Relaxed structures from a DFT study of SiCl2CH3 adsorbed on W(110)

They can include metastable forms and reference structures, such as a clean host or a free molecule. Learned potentials proposed many of the starting structures, and made any amorphous part.

A slab (CCl2H3SiW64), relaxed in rev-vdW-DF2 with the first 32 atoms held:
71
Lattice="10.9878 0 0 -3.6626 10.3594 0 0 0 25" pbc="T T F"
W 0 0 6
W 2.747 0 6
W 5.494 0 6
W 8.241 0 6
W -0.916 2.59 6
W 1.831 2.59 6
W 4.578 2.59 6
W 7.325 2.59 6
W -1.831 5.18 6
W 0.916 5.18 6
W 3.663 5.18 6
W 6.41 5.18 6
W -2.747 7.769 6
W 0 7.769 6
W 2.747 7.769 6
W 5.494 7.769 6
W 0.916 1.295 8.243
W 3.663 1.295 8.243
W 6.41 1.295 8.243
W 9.156 1.295 8.243
W 0 3.885 8.243
W 2.747 3.885 8.243
W 5.494 3.885 8.243
W 8.241 3.885 8.243
W -0.916 6.475 8.243
W 1.831 6.475 8.243
W 4.578 6.475 8.243
W 7.325 6.475 8.243
W -1.831 9.064 8.243
W 0.916 9.064 8.243
W 3.663 9.064 8.243
W 6.41 9.064 8.243
W 2.739 0.006 10.489
W 5.489 0.002 10.489
W 8.236 0 10.489
W -0.905 2.582 10.502
W 1.834 2.609 10.476
W 4.581 2.589 10.48
W 7.337 2.583 10.495
W -1.82 5.171 10.495
W 0.914 5.184 10.489
W 3.669 5.182 10.489
W 6.413 5.177 10.483
W -2.745 7.767 10.48
W -0.004 7.774 10.489
W 2.746 7.77 10.495
W 5.493 7.763 10.489
W 7.308 10.35 10.476
W 6.38 1.282 12.646
W 2.768 3.891 12.632
W 8.228 3.894 12.633
W -0.914 6.507 12.646
W 6.41 9.042 12.631
W 0.926 1.288 12.673
W 3.657 1.295 12.664
W 9.125 1.273 12.737
W 0.01 3.921 12.737
W 5.496 3.88 12.654
W 1.84 6.492 12.651
W 4.585 6.47 12.661
W 7.331 6.474 12.654
W 3.649 9.05 12.65
W -1.834 9.069 12.664
W 0.909 9.069 12.663
Si 0.212 1.79 14.973
Cl 9.049 1.296 15.334
Cl -0.038 3.983 15.333
H 0.971 0.158 16.648
C 0.963 1.257 16.609
H 2.002 1.615 16.651
H 0.4 1.653 17.466

A slab (CCl2H3SiW64), relaxed in rev-vdW-DF2 with the first 32 atoms held:
71
Lattice="10.9878 0 0 -3.6626 10.3594 0 0 0 25" pbc="T T F"
W 0 0 6
W 2.747 0 6
W 5.494 0 6
W 8.241 0 6
W -0.916 2.59 6
W 1.831 2.59 6
W 4.578 2.59 6
W 7.325 2.59 6
W -1.831 5.18 6
W 0.916 5.18 6
W 3.663 5.18 6
W 6.41 5.18 6
W -2.747 7.769 6
W 0 7.769 6
W 2.747 7.769 6
W 5.494 7.769 6
W 0.916 1.295 8.243
W 3.663 1.295 8.243
W 6.41 1.295 8.243
W 9.156 1.295 8.243
W 0 3.885 8.243
W 2.747 3.885 8.243
W 5.494 3.885 8.243
W 8.241 3.885 8.243
W -0.916 6.475 8.243
W 1.831 6.475 8.243
W 4.578 6.475 8.243
W 7.325 6.475 8.243
W -1.831 9.064 8.243
W 0.916 9.064 8.243
W 3.663 9.064 8.243
W 6.41 9.064 8.243
W 1.808 10.333 10.446
W 2.739 0.003 10.487
W 8.238 0.007 10.491
W 10.974 0.01 10.495
W 1.834 2.591 10.487
W 4.582 2.586 10.495
W 7.341 2.6 10.485
W 10.065 2.595 10.5
W -1.821 5.187 10.484
W 0.92 5.177 10.492
W 3.675 5.171 10.498
W 6.409 5.176 10.498
W -2.748 7.775 10.488
W -0.004 7.764 10.494
W 2.752 7.763 10.488
W 5.491 7.772 10.482
W 0.934 1.309 12.648
W 6.379 1.252 12.625
W 7.333 6.518 12.63
W 0.907 9.065 12.64
W 6.399 9.065 12.648
W 3.654 1.295 12.664
W 0.009 3.904 12.651
W 2.765 3.889 12.664
W 5.485 3.919 12.719
W 8.268 3.897 12.671
W -0.907 6.487 12.658
W 1.84 6.474 12.663
W 4.588 6.488 12.666
W 3.662 9.043 12.653
W -1.829 9.077 12.662
W 9.173 1.294 12.753
Si 7.005 1.549 14.941
Cl 6.99 3.94 14.963
Cl 9.181 1.319 15.382
C 6.291 1.234 16.647
H 5.238 1.553 16.652
H 6.325 0.15 16.841
H 6.845 1.758 17.437

A slab (CCl2H3SiW64), relaxed in rev-vdW-DF2 with the first 32 atoms held:
71
Lattice="10.9878 0 0 -3.6626 10.3594 0 0 0 25" pbc="T T F"
W 0 0 6
W 2.747 0 6
W 5.494 0 6
W 8.241 0 6
W -0.916 2.59 6
W 1.831 2.59 6
W 4.578 2.59 6
W 7.325 2.59 6
W -1.831 5.18 6
W 0.916 5.18 6
W 3.663 5.18 6
W 6.41 5.18 6
W -2.747 7.769 6
W 0 7.769 6
W 2.747 7.769 6
W 5.494 7.769 6
W 0.916 1.295 8.243
W 3.663 1.295 8.243
W 6.41 1.295 8.243
W 9.156 1.295 8.243
W 0 3.885 8.243
W 2.747 3.885 8.243
W 5.494 3.885 8.243
W 8.241 3.885 8.243
W -0.916 6.475 8.243
W 1.831 6.475 8.243
W 4.578 6.475 8.243
W 7.325 6.475 8.243
W -1.831 9.064 8.243
W 0.916 9.064 8.243
W 3.663 9.064 8.243
W 6.41 9.064 8.243
W 2.766 0.017 10.454
W -0.916 2.59 10.484
W 1.825 2.593 10.491
W 4.582 2.595 10.492
W 7.327 2.586 10.486
W 0.91 5.181 10.491
W 3.659 5.18 10.492
W 6.405 5.174 10.486
W 9.149 5.186 10.492
W -0.007 7.775 10.496
W 2.745 7.77 10.486
W 5.504 7.763 10.498
W 8.222 7.767 10.487
W -3.654 10.355 10.494
W 1.837 10.357 10.485
W 4.59 10.351 10.492
W 0.919 1.314 12.647
W 3.658 1.278 12.641
W 9.156 1.315 12.642
W 5.486 3.867 12.649
W 8.245 3.865 12.637
W 4.557 6.456 12.642
W 3.638 9.055 12.643
W 6.405 1.281 12.655
W 0.001 3.894 12.664
W 2.742 3.882 12.663
W -0.89 6.476 12.661
W 1.828 6.466 12.662
W 7.306 6.457 12.715
W -1.823 9.064 12.678
W 0.914 9.057 12.667
W 6.395 9.079 12.739
Si -2.676 8.569 14.923
Cl 7.686 6.426 15.266
Cl 6.173 9.328 15.294
C -1.965 8.962 16.617
H -0.984 8.472 16.702
H -1.819 10.05 16.692
H -2.622 8.62 17.429

A slab (CCl2H3SiW64), relaxed in rev-vdW-DF2 with the first 32 atoms held:
71
Lattice="10.9878 0 0 -3.6626 10.3594 0 0 0 25" pbc="T T F"
W 0 0 6
W 2.747 0 6
W 5.494 0 6
W 8.241 0 6
W -0.916 2.59 6
W 1.831 2.59 6
W 4.578 2.59 6
W 7.325 2.59 6
W -1.831 5.18 6
W 0.916 5.18 6
W 3.663 5.18 6
W 6.41 5.18 6
W -2.747 7.769 6
W 0 7.769 6
W 2.747 7.769 6
W 5.494 7.769 6
W 0.916 1.295 8.243
W 3.663 1.295 8.243
W 6.41 1.295 8.243
W 9.156 1.295 8.243
W 0 3.885 8.243
W 2.747 3.885 8.243
W 5.494 3.885 8.243
W 8.241 3.885 8.243
W -0.916 6.475 8.243
W 1.831 6.475 8.243
W 4.578 6.475 8.243
W 7.325 6.475 8.243
W -1.831 9.064 8.243
W 0.916 9.064 8.243
W 3.663 9.064 8.243
W 6.41 9.064 8.243
W -0.001 0.001 10.495
W 8.237 0.004 10.489
W 1.827 2.59 10.489
W 4.561 2.581 10.475
W 7.317 2.595 10.489
W 10.067 2.592 10.489
W -1.828 5.179 10.48
W 0.928 5.173 10.495
W 3.673 5.173 10.502
W 6.413 5.199 10.475
W -2.741 7.772 10.489
W 0.003 7.767 10.483
W 2.758 7.761 10.495
W 5.493 7.774 10.489
W -0.916 10.353 10.489
W 1.833 10.357 10.481
W 3.663 1.273 12.632
W -0.03 3.872 12.646
W 1.819 6.483 12.633
W 7.346 6.482 12.631
W 3.665 9.096 12.646
W 0.902 1.281 12.65
W 6.407 1.3 12.664
W 9.15 1.3 12.662
W 2.715 3.864 12.736
W 5.505 3.877 12.673
W 8.236 3.885 12.664
W -0.913 6.47 12.654
W 4.588 6.511 12.737
W -1.825 9.06 12.661
W 0.921 9.063 12.654
W 6.419 9.083 12.65
Si 4.794 4.377 14.974
Cl 2.644 3.884 15.333
Cl 4.544 6.568 15.335
H 5.553 2.74 16.646
C 5.544 3.84 16.609
H 6.583 4.199 16.653
H 4.979 4.233 17.466
